Relaxed structures: C2/m TaTe2(20-1) on Fm-3m Co(110)

2 cells of TaTe2(20-1) on 8 of Co(110), with [010] along [001]; the film is strained by +2.4% and −4.6% in the plane and +1.6% along its normal. The learned potential PET-MAD placed the film on the substrate, for up to three pairs of terminations. DFT then relaxed up to 6 Å on each side of the interface, with the rest of the substrate held and the rest of the film rigid, and the same atoms of each slab alone.

The strained slab of C2/m TaTe2(20-1) alone (12 Ta and 24 Te atoms), relaxed in r2SCAN+rVV10:
36
Lattice="0 3.5023 0 -19.8118 0 0 0 0 24" pbc="T T F"
Te -18.954 0.01 6.567
Te -5.892 0.007 6.638
Te -15.8 1.761 6.639
Te -9.047 1.758 6.565
Te -12.414 0.01 7.101
Te -2.507 1.759 7.101
Ta -9.811 0.007 8.53
Ta -19.718 1.761 8.532
Ta -16.915 0.01 8.585
Ta -7.008 1.758 8.584
Ta -4.118 0.007 8.651
Ta -14.025 1.761 8.652
Te -1.523 0.01 10.048
Te -11.428 1.758 10.046
Te -8.019 0.007 10.521
Te -17.925 1.761 10.523
Te -14.829 0.01 10.577
Te -4.922 1.758 10.576
Te -12.486 0.008 13.406
Te -2.58 1.759 13.406
Te -19.27 0.005 13.464
Te -9.364 1.757 13.464
Te -5.937 0.007 13.956
Te -15.843 1.758 13.956
Ta -10.416 0.002 15.402
Ta -3.323 0.006 15.361
Ta -13.229 1.758 15.361
Ta -0.51 1.753 15.402
Ta -17.468 0.003 15.453
Ta -7.562 1.754 15.453
Te -14.857 0.006 16.892
Te -4.951 1.757 16.892
Te -8.317 0.005 17.399
Te -1.543 0.003 17.36
Te -18.223 1.756 17.399
Te -11.449 1.754 17.36
